Relaxed surfaces of SrBON (R-3c)

Miller indices refer to the conventional cell with roughly a = 12.6 Å, c = 6.6 Å. A slab's termination, or an adsorbate's site, needn't be the most stable one. Unless it was free, the lattice is the bulk crystal's, which may come from another functional.

A (01-12) slab (24 B, 24 N, 24 O and 24 Sr atoms), relaxed in r2SCAN with the first 44 atoms held:
96
Lattice="7.4383 0 0 0 12.2022 0 0 0 28.6432" pbc="T T F"
O 0.806 7.527 11.834
O 4.525 10.777 11.834
N 5.649 0.741 12.214
N 1.93 5.36 12.214
B 1.992 6.804 12.235
B 5.711 11.499 12.235
Sr 3.145 0.577 12.626
B 6.864 1.406 12.626
O 6.864 2.851 12.626
O 3.145 3.25 12.626
B 3.145 4.695 12.626
Sr 6.864 5.524 12.626
N 3.145 7.582 12.626
N 6.864 10.721 12.626
N 0.641 0.741 13.038
N 4.36 5.36 13.038
B 4.298 6.804 13.017
B 0.579 11.499 13.017
O 5.483 7.527 13.418
O 1.764 10.777 13.418
Sr 0.237 8.863 14.161
Sr 3.956 9.44 14.161
Sr 1.184 2.762 14.482
Sr 4.903 3.339 14.482
O 3.376 1.426 15.225
O 7.095 4.675 15.225
B 4.562 0.703 15.626
B 0.843 5.398 15.626
N 0.781 6.842 15.605
N 4.5 11.461 15.605
N 5.715 1.481 16.017
N 1.996 4.62 16.017
Sr 5.715 6.678 16.017
B 1.996 7.507 16.017
O 1.996 8.952 16.017
O 5.715 9.351 16.017
B 5.715 10.796 16.017
Sr 1.996 11.625 16.017
B 6.868 0.703 16.408
B 3.149 5.398 16.408
N 3.211 6.842 16.429
N 6.93 11.461 16.429
O 0.615 1.426 16.809
O 4.334 4.675 16.809
Sr 3.385 2.55 7.933
Sr 7.105 3.551 7.933
O 5.697 1.579 8.388
O 1.978 4.522 8.388
B 6.89 0.781 8.683
B 3.171 5.32 8.683
N 3.079 6.726 8.79
N 6.798 11.577 8.79
N 0.703 1.564 8.928
N 4.422 4.537 8.928
Sr 0.693 7.003 9.243
B 4.232 7.469 9.238
B 0.513 10.834 9.238
Sr 4.412 11.3 9.243
B 1.765 0.725 9.508
B 5.484 5.376 9.508
O 4.158 8.857 9.476
O 0.439 9.446 9.476
N 5.51 6.787 9.587
N 1.79 11.516 9.587
O 2.929 1.461 10.017
O 6.648 4.64 10.017
Sr 5.06 2.777 10.828
Sr 1.34 3.324 10.828
Sr 6.021 8.82 11.074
Sr 2.302 9.483 11.074
Sr 2.838 2.719 17.569
Sr 6.557 3.382 17.569
Sr 3.8 8.878 17.815
Sr 0.081 9.425 17.815
O 5.931 7.563 18.626
O 2.212 10.741 18.626
N 3.35 0.686 19.056
N 7.069 5.415 19.056
B 7.094 6.826 19.135
B 3.375 11.477 19.135
O 4.701 2.756 19.167
O 0.982 3.345 19.167
Sr 0.728 0.902 19.4
B 4.627 1.368 19.406
B 0.908 4.733 19.406
Sr 4.448 5.199 19.4
N 0.718 7.665 19.716
N 4.438 10.638 19.716
N 5.78 0.625 19.853
N 2.061 5.476 19.853
B 1.97 6.882 19.96
B 5.689 11.421 19.96
O 3.163 7.68 20.255
O 6.882 10.623 20.255
Sr 5.474 8.651 20.711
Sr 1.755 9.652 20.711

A (10-11) slab (12 B, 12 N, 12 O and 12 Sr atoms), relaxed in r2SCAN with the first 22 atoms held:
48
Lattice="7.4383 0 0 -2.5702 6.9801 0 0 0 27.0622" pbc="T T F"
N 1.93 4.062 11.329
B 3.145 3.28 11.366
Sr -0.574 4.004 11.769
Sr 1.184 0.689 12.049
N 4.36 3.662 12.049
B 1.992 5.313 12.049
O 0.806 6.14 12.049
Sr 4.903 1.193 12.33
B 4.298 4.934 12.732
N 3.145 5.804 12.769
O -1.955 5.37 13.434
O -0.343 2.001 13.628
N 1.996 1.567 14.293
B 0.843 2.437 14.33
Sr 0.237 6.177 14.733
O 4.334 1.231 15.013
B 3.149 2.057 15.013
N 0.781 3.709 15.013
Sr 3.956 6.682 15.013
Sr 5.715 3.366 15.294
N 3.211 3.309 15.733
B 1.996 4.09 15.696
O 1.921 5.196 8.053
N 4.293 4.871 8.54
B 3.135 5.719 8.491
Sr 5.097 2.636 8.981
N 5.683 0.121 9.06
Sr 1.332 3.181 9.057
B -1.977 5.409 9.148
O -0.824 4.533 9.338
Sr 0.65 6.57 9.468
B 6.902 0.51 9.708
N -1.854 6.764 9.692
O -0.542 1.746 10.485
O 3.157 2.052 10.6
O 1.984 5.319 16.462
O -1.756 5.624 16.578
N 6.994 0.607 17.37
B -1.762 6.861 17.354
Sr 4.49 0.801 17.594
O 5.965 2.838 17.724
B -0.321 1.962 17.914
N 2.027 0.269 18.002
Sr 3.808 4.19 18.005
Sr 0.043 4.734 18.081
N 0.847 2.5 18.522
B 2.005 1.652 18.572
O 3.22 2.174 19.009

A (0001) slab (30 B, 30 N, 30 O and 30 Sr atoms), relaxed in r2SCAN with the first 48 atoms held:
120
Lattice="12.2022 0 0 6.1011 10.5674 0 0 0 26.1411" pbc="T T F"
N 1.481 0 11.28
Sr 6.678 0 11.28
O 9.351 0 11.28
B 10.796 0 11.28
B 0.703 1.217 11.28
N 11.461 1.283 11.28
O 1.426 2.469 11.28
Sr 2.762 4.784 11.28
Sr 8.863 5.784 11.28
O 7.527 8.098 11.28
N 5.36 9.284 11.28
B 6.804 9.35 11.28
Sr 3.339 1.261 12.474
Sr 9.44 2.261 12.474
O 10.777 4.576 12.474
B 11.499 5.828 12.474
N 12.943 5.762 12.474
Sr 5.524 7.045 12.474
N 10.721 7.045 12.474
B 13.608 7.045 12.474
O 15.053 7.045 12.474
B 11.499 8.262 12.474
N 12.943 8.328 12.474
O 10.777 9.514 12.474
O 7.527 1.053 13.667
N 5.36 2.24 13.667
B 6.804 2.305 13.667
O 3.25 3.522 13.667
B 4.695 3.522 13.667
N 7.582 3.522 13.667
Sr 12.78 3.522 13.667
B 6.804 4.74 13.667
N 5.36 4.805 13.667
O 7.527 5.992 13.667
Sr 8.863 8.306 13.667
Sr 14.964 9.306 13.667
B 1.406 0 14.861
O 2.851 0 14.861
Sr 5.524 0 14.861
N 10.721 0 14.861
B 11.499 1.217 14.861
N 0.741 1.283 14.861
O 10.777 2.469 14.861
Sr 9.44 4.784 14.861
Sr 3.339 5.784 14.861
O 4.675 8.098 14.861
B 5.398 9.35 14.861
N 6.842 9.284 14.861
B 1.412 0.054 7.738
B 11.449 1.195 7.738
B 5.443 9.318 7.738
O 2.874 0.14 7.841
N 12.877 1.318 7.774
O 10.644 2.419 7.841
O 4.786 8.008 7.841
N 6.905 9.324 7.774
N 16.824 10.493 7.774
Sr 9.589 4.566 7.854
Sr 15.655 6.022 7.854
Sr 11.362 10.547 7.854
N 11.527 5.726 8.798
B 12.975 5.853 8.85
B 10.784 6.972 8.85
N 13.682 7.12 8.798
N 11.397 8.289 8.798
B 12.848 8.31 8.85
Sr 8.959 1.071 8.944
Sr 2.55 2.273 8.944
Sr 6.795 7.223 8.944
O 13.791 4.691 8.983
O 9.37 6.846 8.983
O 13.446 9.597 8.983
N 6.815 2.221 9.818
N 4.617 3.555 9.818
N 6.871 4.792 9.818
B 5.373 2.317 9.89
Sr 11.737 3.398 9.898
B 7.509 3.494 9.89
B 5.421 4.756 9.89
Sr 15.593 8.466 9.898
Sr 9.277 9.271 9.898
O 4.65 1.084 10.031
O 8.938 3.485 10.031
O 4.715 5.999 10.031
O 13.588 4.569 16.11
O 9.365 7.083 16.11
O 13.653 9.483 16.11
Sr 9.027 1.297 16.243
Sr 2.711 2.102 16.243
Sr 6.566 7.169 16.243
N 11.432 5.776 16.324
B 12.882 5.811 16.251
N 13.687 7.012 16.324
B 10.794 7.073 16.251
N 11.488 8.347 16.324
B 12.931 8.251 16.251
O 4.857 0.97 17.158
Sr 11.508 3.345 17.197
O 8.933 3.721 17.158
O 4.513 5.876 17.158
Sr 15.754 8.294 17.197
Sr 9.345 9.496 17.197
B 5.455 2.257 17.292
N 6.906 2.279 17.343
N 4.621 3.447 17.343
B 7.52 3.596 17.292
B 5.329 4.715 17.292
N 6.776 4.842 17.343
Sr 6.941 0.02 18.287
O 13.517 2.559 18.3
Sr 2.648 4.546 18.287
Sr 8.714 6.001 18.287
O 7.66 8.149 18.3
O 15.429 10.427 18.3
N 1.479 0.074 18.367
N 11.398 1.244 18.367
B 12.861 1.25 18.404
N 5.426 9.25 18.367
B 6.854 9.372 18.404
B 16.892 10.513 18.404
